Relaxed point defects in In6SnBr8 (R-3)

Each is one defect in a periodic cell, named by the atoms that it adds and removes. Nearby atoms may have rearranged, and its site needn't be the most stable one. Unless it was free, the lattice is the bulk crystal's, which may come from another functional.

Sb in place of one Sn atom (Br32In24SbSn3, charge -1), loosely relaxed in r2SCAN+rVV10:
60
Lattice="0 11.3783 6.2077 9.8539 -5.6892 6.2077 9.8539 5.6892 -6.2077" pbc="T T T"
Br 9.218 7.954 -4.334
Br 12.126 5.221 -4.216
Br 6.243 6.606 -1.921
Br 10.684 2.137 -1.57
In 7.778 3.507 -1.449
Br 12.148 8.2 -1.37
In 8.776 8.353 -1.188
In 12.508 5.189 -1.08
Br 9.563 5.581 -0.188
Sn 14.71 8.47 -0.018
Sn 9.576 0.118 0.122
In 1.61 1.689 0.62
Br 9.682 11.209 0.614
Br 14.816 2.761 0.74
In 16.449 0.075 1.237
In 16.712 5.002 1.202
In 5.616 0.075 1.296
Br 3.739 3.005 1.313
In 6.338 5.21 1.396
In 11.959 3.169 1.48
In 6.903 12.07 1.518
In 11.5 13.44 1.504
Br 8.123 2.202 1.643
In 10.878 8.573 1.612
Br 12.185 0.077 1.691
Br 13.731 6.442 1.728
Br 7.122 8.412 1.7
Br 8.709 14.817 1.695
Br 3.618 6.75 1.827
Br 13.417 10.348 1.807
Br 13.534 -3.049 3.697
Br 6.283 4.992 4.421
Br 12.229 3.25 4.496
Br 1.393 8.737 4.549
Br 6.01 0.586 4.569
Br 15.944 5.14 4.624
Br 10.998 9.618 4.579
Br 7.303 11.336 4.553
In 8.694 2.708 4.738
In 3.599 10.842 4.69
In 8.342 -2.347 4.754
In 12.898 -0.216 4.783
In 3.135 6.124 4.806
In 13.246 6.544 4.811
In 7.721 8.055 4.79
In 17.983 8.227 4.835
In 13.521 11.478 4.811
Br 9.988 -0.008 5.578
Br 14.925 8.955 5.697
Br 4.986 8.215 6.036
Sn 14.726 2.95 6.107
Br 9.62 5.728 6.548
In 11.495 8.033 7.279
In 10.868 3.019 7.591
Br 13.473 4.971 7.817
Br 7.332 2.781 7.89
In 6.917 5.942 7.915
Br 8.304 9.26 7.913
Sb 10.928 7.12 10.333
Br 8.395 5.675 10.815

Sb in place of one Sn atom (Br32In24SbSn3, charge -3), relaxed in r2SCAN+rVV10:
60
Lattice="0 11.3783 6.2077 9.8539 -5.6892 6.2077 9.8539 5.6892 -6.2077" pbc="T T T"
Br 6.195 6.515 -1.727
Br 12.31 8.346 -1.589
Br 10.839 2.108 -1.544
In 8.774 8.385 -1.478
In 7.864 3.448 -1.421
In 12.6 5.237 -1.355
Br 9.715 5.666 -0.512
Sn 9.711 0.012 0.133
Sn 14.693 8.408 0.063
Br 14.716 2.75 0.57
Br 9.769 11.357 0.564
In 1.649 2.763 1.043
Br 4.873 2.928 0.995
In 5.533 0.052 1.224
In 16.598 4.917 1.235
In 16.233 0.066 1.318
In 11.876 3.282 1.453
In 10.84 8.683 1.457
In 6.934 11.964 1.462
In 11.5 13.788 1.519
In 6.63 5.145 1.609
Br 7.206 8.715 1.612
Br 12.176 0.11 1.735
Br 18.432 2.045 1.718
Br 8.564 2.171 1.716
Br 13.53 6.403 1.758
Br 13.423 10.464 1.758
Br 8.675 14.899 1.77
Br 2.275 -0.135 1.872
Br 3.775 6.586 1.901
Br 13.354 -2.986 3.716
Br 6.044 0.686 4.523
Br 12.157 3.103 4.528
Br 11.021 9.52 4.454
Br 7.358 11.364 4.533
Br 6.165 4.88 4.63
Br 15.96 5.002 4.555
Br 1.319 8.835 4.581
In 7.709 8.141 4.74
In 8.258 -2.415 4.782
In 8.646 2.59 4.842
In 12.856 -0.212 4.899
In 3.08 6.167 4.88
In 17.915 8.237 4.886
In 13.545 11.312 4.857
In 12.837 6.614 5.002
In 3.368 11.122 4.967
Br 14.858 8.72 5.553
Br 9.888 -0.08 5.794
Br 4.989 8.23 5.925
Sn 14.722 2.974 6.143
Br 9.545 5.531 6.481
In 10.951 2.925 7.648
In 11.296 7.683 7.65
Br 8.376 9.143 7.794
Br 13.428 4.94 7.902
In 6.876 5.933 7.858
Br 7.321 2.757 8.014
Sb 10.776 7.162 10.576
Br 8.244 5.661 10.838

Sb in place of one Sn atom (Br32In24SbSn3, charge -2, atomic moments summing to 0.6 μB), relaxed in r2SCAN+rVV10:
60
Lattice="0 11.3783 6.2077 9.8539 -5.6892 6.2077 9.8539 5.6892 -6.2077" pbc="T T T"
Br 6.154 6.56 -1.801
Br 10.748 2.086 -1.555
Br 12.203 8.289 -1.637
In 7.8 3.463 -1.45
In 8.786 8.362 -1.426
In 12.543 5.227 -1.303
Br 9.654 5.633 -0.484
Sn 14.688 8.439 -0.021
Sn 9.652 0.033 0.112
Br 9.747 11.344 0.561
Br 14.767 2.76 0.652
In 1.67 2.399 0.883
Br 4.624 2.89 1.203
In 5.613 0.086 1.342
In 16.311 0.097 1.291
In 16.651 4.957 1.303
In 11.906 3.234 1.444
In 6.537 5.127 1.521
In 10.835 8.674 1.478
In 6.921 11.974 1.499
In 11.501 13.684 1.505
Br 7.186 8.664 1.644
Br 12.177 0.082 1.69
Br 8.427 2.152 1.69
Br 13.577 6.419 1.716
Br 13.405 10.422 1.741
Br 8.679 14.871 1.746
Br 18.603 2.02 1.764
Br 3.724 6.618 1.828
Br 2.271 -0.211 1.873
Br 13.475 -3.031 3.715
Br 12.193 3.126 4.507
Br 11.039 9.502 4.51
Br 7.322 11.355 4.54
Br 6.084 0.623 4.569
Br 6.239 4.909 4.565
Br 15.914 5.1 4.589
Br 1.375 8.79 4.58
In 7.702 8.097 4.746
In 8.285 -2.403 4.752
In 12.831 -0.223 4.807
In 8.691 2.603 4.827
In 3.094 6.124 4.816
In 13.537 11.361 4.807
In 13.082 6.527 4.856
In 17.947 8.267 4.879
In 3.526 10.966 4.893
Br 14.881 8.81 5.6
Br 9.922 -0.076 5.803
Br 4.983 8.181 5.975
Sn 14.731 2.954 6.159
Br 9.575 5.613 6.534
In 11.309 7.829 7.503
In 10.945 2.967 7.634
Br 8.378 9.116 7.846
Br 7.25 2.765 7.936
Br 13.41 4.949 7.913
In 6.865 5.935 7.892
Sb 10.93 7.178 10.491
Br 8.348 5.681 10.797

Sb in place of one Sn atom (Br32In24SbSn3, atomic moments summing to 0.5 μB), relaxed in r2SCAN+rVV10:
60
Lattice="0 11.3783 6.2077 9.8539 -5.6892 6.2077 9.8539 5.6892 -6.2077" pbc="T T T"
Br 10.997 2.117 -1.699
Br 12.351 8.424 -1.686
Br 6.19 6.445 -1.629
In 8.085 3.441 -1.457
In 12.705 5.283 -1.443
In 8.798 8.411 -1.383
Br 9.86 5.656 -0.546
Sn 9.855 0.001 0.001
Sb 19.704 0.001 -0.001
Sn 4.928 8.533 0.001
Br 14.72 2.925 0.495
Br 9.844 11.407 0.549
Br 4.861 2.839 0.59
In 5.964 0.196 1.436
In 10.899 8.694 1.442
In 11.702 13.583 1.441
In 15.903 0.334 1.479
In 1.999 3.303 1.471
In 11.89 3.27 1.455
In 6.691 5.066 1.477
In 16.588 5.136 1.492
In 6.992 11.78 1.491
Br 2.277 0.049 1.645
Br 12.296 0.077 1.644
Br 8.557 2.076 1.639
Br 8.761 15.03 1.61
Br 3.73 6.402 1.65
Br 13.528 6.427 1.656
Br 7.293 8.613 1.737
Br 13.496 10.565 1.703
Br 18.287 2.437 1.838
Br 1.419 8.945 4.371
Br 6.212 0.818 4.505
Br 12.418 2.765 4.473
Br 10.941 -3.651 4.598
Br 6.178 4.954 4.552
Br 15.979 4.976 4.559
Br 11.151 9.303 4.569
Br 7.412 11.304 4.566
Br 17.424 11.332 4.561
In 12.714 -0.402 4.718
In 3.119 6.245 4.717
In 13.017 6.313 4.732
In 17.71 8.076 4.736
In 3.8 11.046 4.73
In 8.003 -2.201 4.767
In 8.808 2.687 4.768
In 7.815 8.113 4.758
In 13.744 11.182 4.772
Br 14.847 8.539 5.618
Br 9.861 -0.027 5.66
Br 4.984 8.457 5.714
Sn 4.928 2.846 6.208
Br 9.851 5.724 6.754
In 10.911 2.967 7.591
In 7.006 6.098 7.647
In 11.623 7.94 7.666
Br 13.52 4.932 7.837
Br 7.357 2.957 7.893
Br 8.713 9.265 7.908

Sb in place of one Sn atom (Br32In24SbSn3, charge +1), relaxed in HSE06:
60
Lattice="0 11.3783 6.2077 9.8539 -5.6892 6.2077 9.8539 5.6892 -6.2077" pbc="T T T"
Br 11.058 2.117 -1.67
Br 6.159 6.437 -1.675
Br 12.354 8.526 -1.677
In 8.092 3.449 -1.419
In 12.684 5.29 -1.418
In 8.794 8.322 -1.41
Br 9.86 5.685 -0.29
Sn 9.853 0.001 0
Sb 19.703 0.002 0.001
Sn 4.928 8.533 0
Br 4.917 2.839 0.313
Br 14.786 2.849 0.313
Br 9.849 11.393 0.32
In 6.012 0.199 1.432
In 15.748 0.165 1.429
In 11.946 3.243 1.441
In 2.106 3.341 1.44
In 6.688 5.095 1.442
In 16.535 5.113 1.442
In 10.923 8.738 1.436
In 7.007 11.759 1.438
In 11.695 13.572 1.445
Br 2.284 0.007 1.604
Br 18.552 1.978 1.596
Br 8.602 2.104 1.641
Br 3.719 6.407 1.647
Br 13.58 6.396 1.636
Br 7.378 8.555 1.641
Br 13.54 10.644 1.646
Br 8.707 15.078 1.593
Br 12.294 0.011 1.652
Br 10.993 -3.7 4.616
Br 6.168 0.742 4.561
Br 12.334 2.821 4.566
Br 6.13 4.987 4.572
Br 15.991 4.97 4.561
Br 11.108 9.271 4.568
Br 1.155 9.398 4.61
Br 7.408 11.37 4.558
Br 17.419 11.375 4.605
In 8.007 -2.18 4.769
In 12.7 -0.381 4.773
In 8.786 2.647 4.772
In 3.17 6.273 4.77
In 13.021 6.284 4.766
In 17.612 8.034 4.772
In 7.76 8.139 4.769
In 3.946 11.215 4.771
In 13.692 11.173 4.772
Br 9.861 -0.011 5.891
Br 4.919 8.534 5.896
Br 14.794 8.536 5.892
Sn 4.929 2.847 6.208
Br 9.848 5.695 6.5
In 10.915 3.054 7.619
In 7.026 6.089 7.627
In 11.613 7.93 7.626
Br 7.359 2.855 7.887
Br 13.549 4.942 7.88
Br 8.649 9.263 7.881

Sb in place of one Sn atom (Br32In24SbSn3, atomic moments summing to 0.5 μB), relaxed in HSE06:
60
Lattice="0 11.3783 6.2077 9.8539 -5.6892 6.2077 9.8539 5.6892 -6.2077" pbc="T T T"
Br 11.043 2.101 -1.692
Br 12.335 8.488 -1.669
Br 6.146 6.403 -1.627
In 8.097 3.441 -1.43
In 12.697 5.298 -1.412
In 8.783 8.39 -1.356
Br 9.853 5.628 -0.289
Sn 9.854 0.001 0
Sn 4.928 8.533 0.001
Br 14.745 2.921 0.246
Br 4.87 2.838 0.323
Br 9.847 11.406 0.314
In 5.972 0.211 1.389
In 15.934 0.38 1.434
In 1.987 3.291 1.433
In 11.899 3.257 1.408
In 6.664 5.067 1.441
In 10.908 8.705 1.412
In 11.688 13.599 1.397
In 16.561 5.132 1.462
In 6.99 11.774 1.453
Br 2.282 -0.011 1.627
Br 12.311 0.022 1.632
Br 8.588 2.11 1.626
Br 3.68 6.413 1.63
Br 13.479 6.44 1.632
Br 8.709 15.059 1.593
Br 7.302 8.561 1.731
Br 13.536 10.603 1.692
Br 18.297 2.488 1.843
Br 1.409 8.893 4.366
Br 6.172 0.78 4.516
Br 12.408 2.817 4.479
Br 10.994 -3.68 4.614
Br 6.227 4.941 4.577
Br 16.029 4.966 4.579
Br 11.12 9.268 4.582
Br 7.396 11.358 4.578
Br 17.419 11.391 4.579
In 3.146 6.248 4.747
In 8.017 -2.218 4.812
In 12.716 -0.394 4.757
In 8.8 2.676 4.797
In 13.044 6.311 4.767
In 7.806 8.126 4.802
In 17.721 8.087 4.775
In 3.77 11 4.774
In 13.736 11.168 4.819
Br 9.859 -0.025 5.893
Br 14.838 8.54 5.886
Br 4.96 8.461 5.964
Sb 9.85 -5.688 6.206
Sn 4.927 2.846 6.208
Br 9.857 5.752 6.497
In 10.925 2.989 7.564
In 7.012 6.083 7.617
In 11.611 7.94 7.638
Br 13.563 4.974 7.835
Br 7.374 2.894 7.876
Br 8.666 9.281 7.901

Sb in place of one Sn atom (Br32In24SbSn3, charge -2, atomic moments summing to 0.6 μB), loosely relaxed in HSE06:
60
Lattice="0 11.3783 6.2077 9.8539 -5.6892 6.2077 9.8539 5.6892 -6.2077" pbc="T T T"
Br 6.102 6.506 -1.808
Br 12.226 8.354 -1.635
Br 10.792 2.092 -1.519
In 7.78 3.482 -1.374
In 8.743 8.352 -1.368
In 12.55 5.26 -1.301
Br 9.662 5.653 -0.284
Sn 14.693 8.421 0.009
Sn 9.66 0.06 0.107
Br 14.799 2.802 0.339
Br 9.726 11.38 0.367
In 1.72 2.434 0.865
Br 4.661 2.879 1.037
In 16.325 0.18 1.242
In 5.631 0.024 1.323
In 11.928 3.258 1.428
In 16.631 5.022 1.377
In 10.822 8.727 1.436
In 6.518 5.14 1.518
In 6.859 11.966 1.493
In 11.468 13.69 1.506
Br 7.131 8.66 1.632
Br 12.224 0.113 1.651
Br 8.521 2.199 1.732
Br 13.493 6.441 1.732
Br 13.413 10.423 1.732
Br 2.311 -0.213 1.842
Br 18.633 2.142 1.758
Br 3.665 6.634 1.782
Br 8.62 14.887 1.809
Br 13.514 -3.026 3.663
Br 12.109 3.125 4.533
Br 10.949 9.486 4.492
Br 6.072 0.58 4.612
Br 6.218 4.872 4.572
Br 15.903 5.124 4.635
Br 1.394 8.81 4.592
Br 7.323 11.42 4.604
In 8.335 -2.349 4.801
In 12.775 -0.224 4.826
In 7.66 8.076 4.795
In 8.666 2.557 4.879
In 3.119 6.105 4.854
In 13.066 6.557 4.891
In 3.53 10.953 4.89
In 13.539 11.354 4.876
In 17.962 8.332 4.958
Br 14.868 8.797 5.792
Br 9.924 -0.061 6.177
Sn 14.678 2.947 6.161
Br 4.978 8.165 6.208
Br 9.519 5.634 6.396
In 11.266 7.869 7.446
In 10.888 2.968 7.631
Br 8.376 9.104 7.834
Br 13.451 4.953 7.867
In 6.875 5.929 7.945
Br 7.25 2.713 7.967
Sb 11.006 7.261 10.476
Br 8.407 5.787 10.83

Sb in place of one Sn atom (Br32In24SbSn3, charge -3), relaxed in HSE06:
60
Lattice="0 11.3783 6.2077 9.8539 -5.6892 6.2077 9.8539 5.6892 -6.2077" pbc="T T T"
Br 6.153 6.458 -1.733
Br 12.315 8.387 -1.588
Br 10.876 2.089 -1.536
In 7.867 3.438 -1.358
In 8.755 8.366 -1.435
In 12.6 5.242 -1.339
Br 9.716 5.667 -0.273
Sn 9.704 0.023 0.116
Sn 14.701 8.395 0.066
Br 14.718 2.746 0.304
Br 9.772 11.349 0.339
Br 4.908 2.939 0.854
In 1.679 2.778 1.057
In 5.571 0.032 1.222
In 16.583 4.929 1.24
In 16.24 0.097 1.285
In 11.88 3.28 1.435
In 10.846 8.696 1.411
In 6.914 11.936 1.426
In 11.475 13.787 1.484
In 6.629 5.181 1.589
Br 7.203 8.681 1.6
Br 12.182 0.101 1.698
Br 18.442 2.13 1.716
Br 8.622 2.194 1.731
Br 13.483 6.418 1.745
Br 3.713 6.621 1.831
Br 13.448 10.461 1.758
Br 8.614 14.876 1.788
Br 2.313 -0.189 1.862
Br 13.368 -3.001 3.683
Br 10.942 9.487 4.442
Br 6.006 0.649 4.53
Br 12.155 3.076 4.537
Br 6.162 4.87 4.627
Br 15.995 4.992 4.557
Br 1.334 8.811 4.565
Br 7.345 11.421 4.557
In 8.3 -2.388 4.815
In 7.673 8.147 4.785
In 12.836 -0.245 4.909
In 8.648 2.584 4.877
In 3.103 6.149 4.889
In 17.922 8.252 4.907
In 13.539 11.299 4.905
In 12.841 6.624 5.024
In 3.348 11.106 4.957
Br 14.861 8.703 5.76
Br 9.895 -0.05 6.073
Sn 14.721 2.966 6.132
Br 4.975 8.22 6.156
Br 9.518 5.557 6.306
In 10.942 2.947 7.615
In 11.279 7.708 7.657
Br 13.493 4.961 7.842
In 6.886 5.914 7.838
Br 8.371 9.146 7.792
Br 7.339 2.698 7.987
Sb 10.796 7.177 10.553
Br 8.257 5.727 10.84

Sb in place of one Sn atom (Br32In24SbSn3, charge -1), relaxed in HSE06:
60
Lattice="0 11.3783 6.2077 9.8539 -5.6892 6.2077 9.8539 5.6892 -6.2077" pbc="T T T"
Br 12.146 5.232 -4.272
Br 9.263 8.011 -4.34
Br 6.219 6.552 -1.921
Br 10.74 2.153 -1.535
In 7.819 3.522 -1.404
Br 12.16 8.262 -1.396
In 8.752 8.326 -1.172
In 12.497 5.225 -1.101
Br 9.569 5.598 0.03
Sn 14.723 8.461 -0.028
Sn 9.577 0.124 0.125
Br 9.695 11.227 0.4
Br 14.79 2.756 0.451
In 1.594 1.693 0.599
In 16.468 0.11 1.203
In 16.704 5.009 1.202
In 5.649 0.027 1.304
Br 3.681 3.041 1.272
In 6.367 5.201 1.388
In 11.963 3.159 1.465
In 6.892 12.041 1.485
In 11.472 13.448 1.491
In 10.884 8.609 1.561
Br 12.181 0.062 1.68
Br 8.159 2.197 1.656
Br 13.685 6.453 1.698
Br 7.118 8.408 1.685
Br 8.659 14.803 1.727
Br 3.581 6.768 1.797
Br 13.466 10.367 1.791
Br 13.494 -3.107 3.715
Br 6.289 4.997 4.415
Br 12.207 3.257 4.508
Br 1.375 8.689 4.547
Br 5.985 0.556 4.574
Br 15.973 5.125 4.611
Br 10.922 9.581 4.562
Br 7.288 11.416 4.59
In 3.596 10.78 4.674
In 8.407 -2.331 4.777
In 12.871 -0.251 4.826
In 8.699 2.701 4.765
In 3.155 6.096 4.829
In 13.245 6.515 4.829
In 7.696 8.06 4.82
In 17.979 8.256 4.855
In 13.507 11.45 4.862
Br 10 0.017 5.822
Br 14.915 8.931 5.87
Sn 14.709 2.936 6.098
Br 4.966 8.201 6.237
Br 9.614 5.778 6.39
In 11.497 8.071 7.297
In 10.863 3.024 7.572
Br 13.517 4.988 7.764
Br 7.337 2.713 7.867
In 6.931 5.94 7.874
Br 8.314 9.267 7.911
Sb 10.961 7.084 10.328
Br 8.437 5.736 10.81

Cd in place of one In atom (Br32CdIn23Sn4, charge +1), relaxed in r2SCAN+rVV10:
60
Lattice="0 11.3783 6.2077 9.8539 -5.6892 6.2077 9.8539 5.6892 -6.2077" pbc="T T T"
Br 6.09 6.451 -1.789
Br 12.28 8.469 -1.585
Br 10.831 1.888 -1.543
In 7.863 3.404 -1.403
In 8.724 8.269 -1.434
In 12.777 5.324 -1.336
Br 15.698 3.119 -0.704
Br 9.826 5.613 -0.532
Sn 9.772 -0.093 0.145
Sn 10.027 16.848 0.176
Br 4.964 2.787 0.512
Br 9.725 11.389 0.504
In 15.945 0.326 1.176
In 11.693 3.276 1.336
In 16.729 5.317 1.315
In 6.697 5.149 1.411
In 2.174 3.267 1.491
In 10.839 8.76 1.494
In 6.856 11.796 1.499
In 11.557 13.494 1.546
In 5.957 0.122 1.591
Br 12.294 0.157 1.621
Br 18.561 2.057 1.565
Br 3.698 6.388 1.623
Br 13.669 6.542 1.635
Br 8.782 2.258 1.74
Br 7.21 8.572 1.688
Br 8.397 14.946 1.71
Br 2.664 0.047 1.784
Br 13.264 10.778 1.779
Br 12.199 2.738 4.505
Br 6.205 5.086 4.476
Br 1.308 9.19 4.52
Br 17.62 11.377 4.543
Br 6.055 1.084 4.585
Br 15.901 4.982 4.565
Br 7.404 11.343 4.584
Br 11.047 -3.719 4.656
In 12.587 -0.39 4.708
In 3.141 6.324 4.68
In 13.06 6.313 4.679
In 7.712 8.122 4.71
Br 11.115 9.354 4.668
In 3.935 11.16 4.711
Cd 8.428 -2.737 4.821
In 8.72 2.738 4.831
In 17.677 7.994 4.756
In 13.709 11.229 4.801
Br 9.512 -0.311 5.485
Br 14.829 8.566 5.652
Br 4.914 8.536 5.775
Sn 14.696 2.827 6.121
Sn 4.855 3.043 6.25
Br 9.779 5.717 6.724
In 10.831 3.036 7.628
In 6.938 6.193 7.731
In 11.615 7.839 7.681
Br 13.406 4.886 7.835
Br 7.294 2.902 7.933
Br 8.474 9 8.336

Cd in place of one In atom (Br32CdIn23Sn4, charge -1), loosely relaxed in r2SCAN+rVV10:
60
Lattice="0 11.3783 6.2077 9.8539 -5.6892 6.2077 9.8539 5.6892 -6.2077" pbc="T T T"
Br 11.017 2.201 -1.722
Br 12.371 8.505 -1.688
Br 6.196 6.472 -1.585
In 8.097 3.441 -1.506
In 12.713 5.28 -1.444
In 8.804 8.426 -1.359
Br 9.852 5.694 -0.531
Sn 4.946 8.584 0.014
Sn 14.773 8.483 0.065
Br 4.928 2.845 0.595
Br 14.669 2.767 0.614
Br 9.857 11.447 0.557
In 17.001 4.71 0.862
In 10.902 8.736 1.441
In 6.996 11.834 1.42
In 11.667 13.701 1.426
In 6.008 0.133 1.474
In 15.811 0.153 1.539
In 2.086 3.284 1.453
In 11.899 3.27 1.52
In 6.698 5.102 1.506
Br 2.332 0.091 1.632
Br 8.552 2.016 1.614
Br 8.763 15.025 1.592
Br 12.229 0 1.748
Br 13.474 6.397 1.652
Br 7.329 8.643 1.703
Br 13.51 10.643 1.712
Br 3.791 6.382 1.751
Br 18.473 1.978 1.884
Br 11.239 -3.528 4.471
Br 6.158 0.909 4.499
Br 12.371 2.852 4.546
Br 11.11 9.281 4.494
Br 17.189 11.212 4.539
Br 7.452 11.304 4.537
Cd 7.893 -2.377 4.573
Br 6.033 4.977 4.595
Br 15.934 4.952 4.578
Br 1.253 9.414 4.595
In 8.772 2.778 4.726
In 13.042 6.25 4.721
In 17.622 8.097 4.71
In 12.652 -0.397 4.8
In 3.149 6.285 4.81
In 7.786 8.09 4.772
In 13.728 11.235 4.782
In 3.9 11.266 4.786
Br 4.947 8.53 5.682
Br 14.775 8.53 5.689
Br 9.928 0.211 5.819
Sn 9.826 -5.569 6.13
Sn 9.876 11.368 6.171
Br 9.865 5.669 6.731
In 11.7 7.922 7.591
In 10.96 2.992 7.712
In 7.012 6.105 7.677
Br 7.403 2.906 7.825
Br 8.745 9.257 7.78
Br 13.564 4.978 7.931

Cd in place of one In atom (Br32CdIn23Sn4, atomic moments summing to 0.5 μB), loosely relaxed in r2SCAN+rVV10:
60
Lattice="0 11.3783 6.2077 9.8539 -5.6892 6.2077 9.8539 5.6892 -6.2077" pbc="T T T"
Sn 9.876 5.691 -6.171
Br 10.91 2.018 -1.61
Br 6.195 6.512 -1.646
Br 12.383 8.47 -1.641
In 8.008 3.421 -1.445
In 12.7 5.288 -1.441
In 8.8 8.365 -1.399
Br 9.839 5.654 -0.56
Sn 9.818 -0.019 0.049
Sn 14.797 8.52 0.073
Br 14.703 2.784 0.449
Br 9.831 11.424 0.519
Br 4.929 2.865 0.559
In 16.786 4.77 0.998
In 15.844 0.159 1.443
In 6.987 11.832 1.449
In 5.938 0.173 1.48
In 2.116 3.292 1.497
In 11.89 3.287 1.472
In 6.706 5.133 1.488
In 10.887 8.737 1.461
In 11.628 13.625 1.472
Br 13.569 6.398 1.636
Br 2.455 0.084 1.697
Br 12.261 0.062 1.667
Br 8.567 2.089 1.659
Br 3.764 6.394 1.665
Br 13.463 10.635 1.677
Br 8.702 14.969 1.684
Br 18.463 2.027 1.777
Br 7.345 8.604 1.766
Br 6.163 0.853 4.515
Br 12.41 2.806 4.534
Br 15.963 4.982 4.544
Br 11.062 -3.551 4.564
Br 6.074 4.992 4.556
Br 1.25 9.337 4.556
Br 11.095 9.317 4.56
Br 7.417 11.329 4.567
Br 17.316 11.437 4.572
Cd 8.47 -2.215 4.695
In 12.811 -0.401 4.718
In 8.763 2.762 4.721
In 3.128 6.248 4.725
In 13.085 6.266 4.677
In 17.638 8.134 4.714
In 13.673 11.231 4.743
In 7.729 8.139 4.777
In 3.881 11.209 4.755
Br 9.92 0.078 5.475
Br 4.885 8.529 5.661
Br 14.799 8.576 5.665
Sn 14.805 2.902 6.204
Br 9.858 5.72 6.743
In 11.731 7.901 7.604
In 10.914 3.044 7.663
In 7.013 6.132 7.688
Br 7.398 2.902 7.876
Br 13.496 4.95 7.898
Br 8.575 9.178 8.095

Ni in place of one In atom (Br32In23NiSn4, charge +1, atomic moments summing to 1.8 μB), relaxed in r2SCAN+rVV10:
60
Lattice="0 11.3783 6.2077 9.8539 -5.6892 6.2077 9.8539 5.6892 -6.2077" pbc="T T T"
Br 6.084 6.502 -1.851
Br 12.245 8.487 -1.809
In 12.671 5.361 -1.503
Br 10.823 1.848 -1.386
In 7.897 3.385 -1.423
In 8.769 8.305 -1.427
Br 9.783 5.659 -0.545
Sn 4.93 8.526 0.028
Sn 9.795 16.89 -0.004
Sn 9.771 -0.147 0.219
Br 14.607 3.043 0.397
Br 9.823 11.381 0.454
Br 18.277 2.559 0.605
Br 4.95 2.711 0.612
In 15.689 0.408 1.13
In 16.575 5.194 1.297
In 2.174 3.176 1.381
In 6.665 5.114 1.407
In 11.822 3.347 1.47
In 10.924 8.745 1.495
In 6.992 11.794 1.459
Br 2.449 0 1.625
Br 3.684 6.302 1.65
Br 13.575 6.568 1.616
In 11.551 13.577 1.615
In 6.051 0.039 1.658
Br 12.267 0.129 1.696
Br 8.568 2.025 1.66
Br 7.464 8.483 1.714
Br 13.483 10.721 1.718
Br 8.585 14.872 1.684
Br 8.564 -2.167 2.781
Br 11.259 -3.893 4.424
Br 17.396 11.066 4.413
Br 15.84 4.887 4.534
Br 6.192 5.076 4.453
Br 11.153 9.335 4.515
Br 7.449 11.339 4.544
Br 6.137 0.892 4.568
Br 12.392 2.747 4.633
In 13.019 6.218 4.649
In 17.588 7.97 4.593
In 8.684 2.903 4.737
In 3.06 6.227 4.717
Br 1.231 9.209 4.683
In 13.67 11.099 4.748
In 12.866 -0.335 4.773
In 7.721 8.147 4.792
In 4.081 11.149 4.841
Ni 9.648 -2.171 4.934
Br 9.77 0.089 5.642
Br 4.864 8.449 5.728
Br 14.785 8.452 5.684
Sn 4.867 2.976 6.167
Br 9.82 5.741 6.724
In 11.726 7.891 7.525
Br 7.273 2.976 7.716
In 10.894 3.089 7.691
In 7.036 6.328 7.792
Br 13.451 4.893 7.904

Ni in place of one In atom (Br32In23NiSn4, charge +3), loosely relaxed in r2SCAN+rVV10:
60
Lattice="0 11.3783 6.2077 9.8539 -5.6892 6.2077 9.8539 5.6892 -6.2077" pbc="T T T"
Br 11.869 8.872 -2.203
Br 10.948 2.323 -1.72
Br 6.112 6.647 -1.74
In 8.047 3.575 -1.395
In 8.716 8.544 -1.326
In 12.597 5.124 -1.245
Br 9.834 5.797 -0.417
Sn 9.791 0.099 -0.086
Sn 14.718 8.407 -0.086
Br 15.037 2.827 0.529
Br 9.814 11.446 0.506
Br 4.405 3.073 0.815
In 17.111 4.407 0.941
In 15.632 -0.135 1.424
In 6.747 5.354 1.368
Br 3.916 6.86 1.36
Br 13.501 10.518 1.389
In 11.647 13.542 1.43
In 6.175 -0.088 1.503
Br 12.241 0.167 1.506
In 1.968 2.554 1.477
In 11.917 3.229 1.508
In 10.811 8.702 1.461
In 6.989 11.773 1.481
Br 8.633 2.087 1.613
Br 13.423 6.631 1.634
Br 8.576 14.911 1.561
Br 2.254 -0.05 1.721
Br 18.53 1.698 1.717
Br 7.255 8.544 1.676
Br 16.489 5.164 3.346
Br 6.319 5.043 4.45
Br 12.311 2.742 4.493
Br 1.271 9.035 4.474
Br 11.115 9.123 4.528
Br 7.242 11.499 4.533
In 3.356 6.357 4.573
In 17.499 7.954 4.61
In 13.645 11.029 4.571
Br 17.082 11.298 4.558
In 12.934 -0.348 4.721
In 12.763 6.314 4.674
In 3.838 11.177 4.687
In 7.816 8.102 4.762
In 8.756 2.851 4.94
Br 11.015 -3.283 5.001
Br 6.566 0.276 5.11
Br 14.664 8.4 5.713
Br 4.959 8.65 5.821
Sn 19.502 11.027 5.932
Sn 14.825 3.143 5.985
Br 10.139 -0.096 6.333
Br 9.778 5.831 6.629
Ni 9.567 -2.269 6.666
In 10.964 3.145 7.612
Br 7.066 3.011 7.748
In 6.873 6.25 7.66
In 11.438 8.086 7.761
Br 13.387 4.982 7.87
Br 8.623 9.436 7.881
